Relaxed structures from a DFT study of gaseous Sc(MeCp); name: (methylcyclopentadienyl)scandium

They can include metastable forms and fragments. An ion may have rearranged or come apart. Learned potentials proposed many of the starting structures.

The neutral form of Sc(MeCp) (6 C, 7 H and 1 Sc atoms, triplet), relaxed in ωB97X-D3(BJ):
14
pbc="F F F"
Sc -0.651 -1.815 -0.878
C 0.017 0.525 -1.073
C -0.296 0.339 0.298
C -1.389 1.035 1.063
C 0.618 -0.612 0.818
C 1.504 -1.007 -0.224
C 1.13 -0.3 -1.4
H -0.51 1.194 -1.755
H -1.775 0.404 1.878
H -2.232 1.304 0.408
H -1.012 1.967 1.517
H 0.638 -0.969 1.849
H 2.337 -1.706 -0.129
H 1.622 -0.358 -2.372

The cation of Sc(MeCp) (6 C, 7 H and 1 Sc atoms, charge +1, doublet), relaxed in ωB97X-D3(BJ):
14
pbc="F F F"
Sc 0.016 1.553 -1.339
C -0.571 -0.669 -0.807
C 0.426 -0.302 0.137
C 1.766 -0.96 0.32
C -0.086 0.79 0.89
C -1.403 1.087 0.429
C -1.706 0.178 -0.627
H -0.487 -1.484 -1.529
H 2.139 -1.399 -0.618
H 1.678 -1.78 1.05
H 2.518 -0.258 0.709
H 0.438 1.295 1.705
H -2.076 1.839 0.846
H -2.652 0.108 -1.167

The anion of Sc(MeCp) (6 C, 7 H and 1 Sc atoms, charge -1, doublet), relaxed in ωB97X-D3(BJ):
14
pbc="F F F"
Sc -0.685 -1.874 -0.891
C 0.028 0.535 -1.069
C -0.285 0.353 0.3
C -1.385 1.043 1.061
C 0.628 -0.595 0.824
C 1.515 -0.992 -0.216
C 1.141 -0.289 -1.393
H -0.512 1.187 -1.758
H -1.784 0.395 1.856
H -2.222 1.306 0.395
H -1.022 1.974 1.533
H 0.634 -0.964 1.852
H 2.332 -1.708 -0.124
H 1.617 -0.37 -2.371
